Relaxed structures: β-Al0.5In0.25Ga1.25O3/β-Al1.5In0.25Ga0.25O3 on β-Ga2O3(001)

Each layer is strained to the substrate's lattice, and an alloy is one ordered cell. In a superlattice, the layers' middles were held while the interfaces relaxed.

A superlattice of the two layers (Al20Ga15In5O60), relaxed in r2SCAN:
100
Lattice="12.254 0 0 0 3.039 0 5.542 0 28.0573" pbc="T T T"
O 8.061 1.52 0.497
O 1.813 0 0.644
Ga 4.58 1.52 1.066
Ga 10.948 0 1.246
O 5.562 0 1.388
O 11.939 1.52 1.521
In 7.641 0 1.839
Al 1.493 1.52 1.787
O 3.297 1.52 2.415
O 9.682 0 2.624
O 1.315 0 3.157
O 7.594 1.52 3.378
Ga 3.183 0 3.823
Al 9.479 1.52 3.999
O 5.116 0 4.15
O 11.311 1.52 4.283
Ga 6.106 1.52 4.482
Ga 12.304 0 4.561
O 2.829 1.52 4.984
O 9.189 0 5.091
O 6.729 1.52 6.173
O 12.73 0 6.362
Ga 3.219 1.52 6.769
Ga 9.578 0 6.896
O 4.21 0 7.06
O 10.575 1.52 7.174
In 6.29 0 7.513
Al 12.38 1.52 7.484
O 1.94 1.52 8.117
O 8.33 0 8.301
O 12.206 0 8.843
O 6.235 1.52 9.056
Ga 14.081 0 9.513
Al 8.123 1.52 9.679
O 3.76 0 9.833
O 9.955 1.52 9.965
Ga 4.746 1.52 10.166
Ga 10.95 0 10.256
O 13.718 1.52 10.674
O 7.837 0 10.778
O 5.387 1.52 11.851
O 11.379 0 12.065
Ga 14.097 1.52 12.468
Ga 8.239 0 12.574
O 2.851 0 12.726
O 9.239 1.52 12.86
In 4.942 0 13.186
Al 11.042 1.52 13.191
O 12.829 1.52 13.839
O 6.992 0 13.981
O 10.873 0 14.595
O 4.876 1.52 14.724
Al 12.692 0 15.203
O 14.574 0 15.428
Al 6.811 1.52 15.356
O 8.68 1.52 15.601
Ga 3.315 1.52 15.745
Al 9.568 0 15.863
O 12.443 1.52 16.321
O 6.559 0 16.471
O 3.965 1.52 17.423
O 9.965 0 17.597
Al 12.797 1.52 18.048
Al 6.951 0 18.199
O 13.691 0 18.303
O 7.849 1.52 18.454
Al 9.692 1.52 18.731
In 15.836 0 18.759
O 11.519 1.52 19.327
O 5.69 0 19.497
O 9.549 0 20.137
O 15.805 1.52 20.282
Al 11.373 0 20.715
Al 5.497 1.52 20.888
O 13.252 0 20.98
O 7.364 1.52 21.157
Ga 14.24 1.52 21.301
Al 8.252 0 21.412
O 11.128 1.52 21.842
O 5.241 0 22.003
O 14.906 1.52 22.968
O 8.648 0 23.141
Al 11.467 1.52 23.576
Al 5.623 0 23.734
O 12.357 0 23.845
O 6.517 1.52 23.993
In 14.498 0 24.298
Al 8.357 1.52 24.27
O 10.194 1.52 24.858
O 16.617 0 25.028
O 8.218 0 25.666
O 14.468 1.52 25.817
Al 10.057 0 26.224
Al 16.429 1.52 26.406
O 11.934 0 26.549
O 6.042 1.52 26.716
Ga 12.932 1.52 26.883
Al 6.94 0 26.973
O 9.783 1.52 27.329
O 16.136 0 27.494
